Relaxed point defects in Hf2TiN3 (I4/mmm)

Each is one defect in a periodic cell, named by the atoms that it adds and removes. Nearby atoms may have rearranged, and its site needn't be the most stable one. Unless it was free, the lattice is the bulk crystal's, which may come from another functional.

One Ti vacancy (Hf18N27Ti8), relaxed in r2SCAN:
53
Lattice="9.4259 0 0 0 9.4259 0 -4.7129 -4.7129 6.7061" pbc="T T T"
Ti 3.077 0 0
Ti 6.349 0 0
N 4.713 1.557 0
N 1.652 1.652 0
N 7.774 1.652 0
Ti 0 3.077 0
Ti 3.211 3.211 0
Ti 6.215 3.211 0
N 1.557 4.713 0
N 4.713 4.713 0
N 7.869 4.713 0
Ti 3.211 6.215 0
Ti 6.215 6.215 0
Ti 0 6.349 0
N 1.652 7.774 0
N 7.774 7.774 0
N 4.713 7.869 0
Hf 1.549 1.549 2.096
Hf 7.877 1.549 2.096
Hf 4.713 1.569 2.134
Hf 1.569 4.713 2.134
Hf 4.713 4.713 2.142
Hf 7.857 4.713 2.134
Hf 1.549 7.877 2.096
Hf 4.713 7.857 2.134
Hf 7.877 7.877 2.096
N 3.143 0 2.24
N 6.283 0 2.24
N 0 3.143 2.24
N 3.137 3.137 2.236
N 6.289 3.137 2.236
N 0 6.283 2.24
N 3.137 6.289 2.236
N 6.289 6.289 2.236
N 0 0 2.319
N 4.713 4.713 4.387
N -1.576 -1.576 4.47
N 1.576 -1.576 4.47
N 4.713 -1.57 4.466
N -1.576 1.576 4.47
N 1.576 1.576 4.47
N 4.713 1.57 4.466
N -1.57 4.713 4.466
N 1.57 4.713 4.466
Hf -3.164 -3.164 4.61
Hf 3.164 -3.164 4.61
Hf 0 -3.144 4.572
Hf -3.144 0 4.572
Hf 0 0 4.564
Hf 3.144 0 4.572
Hf 0 3.144 4.572
Hf -3.164 3.164 4.61
Hf 3.164 3.164 4.61

One N vacancy (Hf18N26Ti9), relaxed in r2SCAN:
53
Lattice="9.4259 0 0 0 9.4259 0 -4.7129 -4.7129 6.7061" pbc="T T T"
Ti 0 0 0
Ti 3.102 0 0
Ti 6.324 0 0
N 4.713 1.517 0
N 1.567 1.567 0
N 7.858 1.567 0
Ti 0 3.102 0
Ti 3.118 3.118 0
Ti 6.308 3.118 0
N 1.517 4.713 0
N 7.909 4.713 0
Ti 0 6.324 0
Ti 3.118 6.308 0
Ti 6.308 6.308 0
N 1.567 7.858 0
N 4.713 7.909 0
N 7.858 7.858 0
Hf 4.713 1.593 2.123
Hf 1.593 4.713 2.123
Hf 4.713 4.713 2.075
Hf 7.833 4.713 2.123
Hf 4.713 7.833 2.123
N 3.151 0 2.243
N 6.275 0 2.243
Hf 1.566 1.566 2.16
Hf 7.86 1.566 2.16
N 3.132 3.132 2.235
N 6.294 3.132 2.235
N 0 3.151 2.243
N 0 6.275 2.243
N 3.132 6.294 2.235
N 6.294 6.294 2.235
Hf 1.566 7.86 2.16
Hf 7.86 7.86 2.16
N 0 0 2.268
N 4.713 4.713 4.438
Hf -3.147 -3.147 4.546
Hf 3.147 -3.147 4.546
N -1.581 -1.581 4.471
N 1.581 -1.581 4.471
N 4.713 -1.562 4.463
N -1.581 1.581 4.471
N 1.581 1.581 4.471
N 4.713 1.562 4.463
Hf -3.147 3.147 4.546
Hf 3.147 3.147 4.546
N -1.562 4.713 4.463
N 1.562 4.713 4.463
Hf 0 -3.12 4.584
Hf -3.12 0 4.584
Hf 0 0 4.631
Hf 3.12 0 4.584
Hf 0 3.12 4.584
